Relaxed structures from a DFT study of interstitial Fe in Al2O3 (R-3c)

They can include metastable forms, forms that only their symmetry keeps from distorting, and reference structures, such as a clean host or a free molecule. Many lattices were held, and may come from another functional. Learned potentials proposed many of the starting structures, and made any amorphous part.

A supercell with the defect (76 Al, 1 Fe and 114 O atoms, net moment 2 μB), relaxed in HSE06:
191
Lattice="4.7596 10.9917 -4.3321 7.1393 -9.6178 -4.3321 -11.8989 -1.374 -4.3321" pbc="T T T"
Al -0.008 0.029 -11.073
Al 0 -2.748 -10.791
Al -2.382 1.381 -10.587
Al 2.384 1.377 -10.59
O -3.15 -5.407 -9.751
O -0.987 -4.253 -9.799
O -3.115 -2.866 -9.757
O 1.797 -2.851 -9.798
O -0.809 -1.14 -9.799
O 1.455 0.008 -9.757
O -0.728 1.31 -9.751
O 4.037 1.265 -9.751
O 4.054 -1.253 -9.745
O -3.322 0.016 -9.745
O 6.227 0.002 -9.743
O -3.11 2.865 -9.748
O 1.656 2.866 -9.748
O -0.924 4.133 -9.748
O -3.108 5.384 -9.748
Al -4.781 -5.504 -8.906
Al 0.011 -5.531 -8.904
Al -2.415 -1.366 -8.903
Al 7.142 -1.377 -8.904
Al 2.405 -1.347 -8.904
Al 4.763 2.746 -8.903
Al -4.758 2.751 -8.904
Al 0.004 2.77 -8.906
Al -2.376 6.868 -8.905
Fe 0 -2.748 -8.665
Al -4.763 -8.242 -8.425
Al -2.405 -4.149 -8.425
Al 2.415 -4.13 -8.425
Al -4.777 0.015 -8.423
Al -0.011 0.035 -8.425
Al 4.781 0.007 -8.423
Al 9.511 0.009 -8.428
Al -2.376 4.124 -8.425
Al 2.384 4.122 -8.424
Al -4.748 8.246 -8.428
O -3.838 -9.613 -7.587
O -6.414 -8.351 -7.585
O -1.656 -8.362 -7.58
O -4.037 -6.762 -7.578
O 0.728 -6.805 -7.577
O -6.227 -5.498 -7.585
O -1.455 -5.505 -7.571
O 3.322 -5.512 -7.583
O -4.054 -4.243 -7.583
O 5.494 -4.237 -7.578
O -6.416 -2.635 -7.58
O 3.115 -2.63 -7.572
O 7.864 -2.639 -7.587
O 5.689 -1.375 -7.58
O 10.434 -1.388 -7.614
O -3.878 -1.35 -7.577
O -6.421 -0.108 -7.581
O -1.659 -0.109 -7.571
O 3.15 -0.089 -7.577
O 7.871 -0.11 -7.579
O -4.034 1.493 -7.58
O 0.732 1.51 -7.583
O 5.497 1.493 -7.58
O 10.244 1.499 -7.598
O -6.22 2.749 -7.579
O -1.457 2.755 -7.577
O 3.306 2.752 -7.58
O 8.061 2.751 -7.58
O -4.026 4.008 -7.587
O 0.732 4.02 -7.586
O 5.489 4.009 -7.58
O -6.395 5.608 -7.614
O -1.645 5.607 -7.585
O 3.106 5.608 -7.581
O -3.824 6.866 -7.598
O 0.921 6.87 -7.579
O -6.419 8.145 -7.613
O -1.647 8.131 -7.58
O -4.031 9.726 -7.579
O 0.809 -4.355 -7.53
O -1.796 -2.645 -7.53
O 0.987 -1.244 -7.53
Al -7.138 -6.87 -6.739
Al -2.384 -6.874 -6.739
Al 2.382 -6.877 -6.741
Al 9.498 -2.769 -6.741
Al -4.767 -2.747 -6.741
Al 4.765 -2.75 -6.739
Al -7.144 1.374 -6.735
Al -2.381 1.38 -6.739
Al 2.384 1.38 -6.741
Al 7.142 1.378 -6.735
Al -4.731 5.488 -6.741
Al -0.001 5.495 -6.739
Al 4.756 5.484 -6.739
Al -2.377 9.613 -6.735
Al 0 -2.748 -6.538
Al 2.379 -9.618 -6.257
Al -4.762 -5.492 -6.261
Al 0.008 -5.525 -6.256
Al 4.757 -5.5 -6.261
Al -7.139 -1.373 -6.257
Al -2.409 -1.366 -6.256
Al 2.401 -1.353 -6.256
Al 7.134 -1.372 -6.258
Al -9.524 2.742 -6.255
Al -4.759 2.742 -6.258
Al 0.005 2.748 -6.261
Al 4.76 2.747 -6.257
Al -2.372 6.868 -6.255
Al 2.368 6.867 -6.257
Al 7.148 6.861 -6.257
O 4.031 -9.728 -5.417
O 1.654 -8.137 -5.412
O 6.41 -8.132 -5.417
O -0.922 -6.875 -5.41
O 3.838 -6.873 -5.417
O -3.109 -5.604 -5.417
O 1.655 -5.621 -5.399
O 6.401 -5.615 -5.415
O -5.492 -4.009 -5.417
O -0.72 -4.023 -5.383
O 4.028 -4.012 -5.417
O -8.061 -2.749 -5.417
O -3.316 -2.745 -5.399
O 1.465 -2.734 -5.383
O 6.209 -2.747 -5.416
O -10.246 -1.486 -5.415
O -5.494 -1.486 -5.412
O -0.744 -1.486 -5.383
O 4.035 -1.483 -5.41
O -7.871 0.102 -5.411
O -3.113 0.114 -5.41
O 1.661 0.122 -5.399
O 6.404 0.115 -5.419
O -10.445 1.37 -5.416
O -5.682 1.367 -5.418
O -0.919 1.372 -5.417
O 3.84 1.379 -5.411
O -7.872 2.611 -5.413
O -3.106 2.629 -5.416
O 1.654 2.639 -5.417
O 6.403 2.644 -5.411
O -5.48 4.231 -5.425
O -0.718 4.229 -5.416
O 4.029 4.233 -5.417
O -3.262 5.471 -5.419
O 1.457 5.495 -5.417
O 6.215 5.494 -5.415
O -0.723 6.757 -5.416
O 4.028 6.753 -5.43
O 1.651 8.358 -5.415
O 6.416 8.355 -5.43
O 3.835 9.623 -5.43
Al 4.76 8.244 -4.657
Al 4.759 -8.24 -4.573
Al -2.391 -4.124 -4.568
Al 2.387 -4.131 -4.568
Al -9.523 -0.001 -4.572
Al -4.763 -0.002 -4.571
Al 0.004 0.011 -4.568
Al 4.76 0.004 -4.571
Al -2.362 4.107 -4.574
Al 2.376 4.119 -4.573
Al 2.38 -6.874 -4.091
Al -4.763 -2.746 -4.092
Al 4.757 -2.745 -4.092
Al -7.144 1.351 -4.091
Al -2.381 1.37 -4.092
Al 2.383 1.376 -4.092
Al 0 5.492 -4.093
Al 4.756 5.485 -4.096
Al 0 -2.748 -4.008
O -1.644 2.852 -3.253
O 0.92 4.117 -3.252
O 3.099 5.374 -3.266
O 3.108 -5.385 -3.247
O 0.925 -4.127 -3.234
O -1.656 -2.859 -3.234
O 3.109 -2.862 -3.249
O -4.032 -1.262 -3.248
O 0.732 -1.258 -3.234
O -6.215 -0.011 -3.249
O -1.456 0.002 -3.249
O 3.302 0.001 -3.248
O -4.029 1.257 -3.248
O 0.73 1.263 -3.247
O 3.106 2.857 -3.248
Al -2.389 -1.365 -2.407
Al 2.392 -1.371 -2.407
Al -0.001 2.749 -2.407
Al 0.003 0.012 -1.925
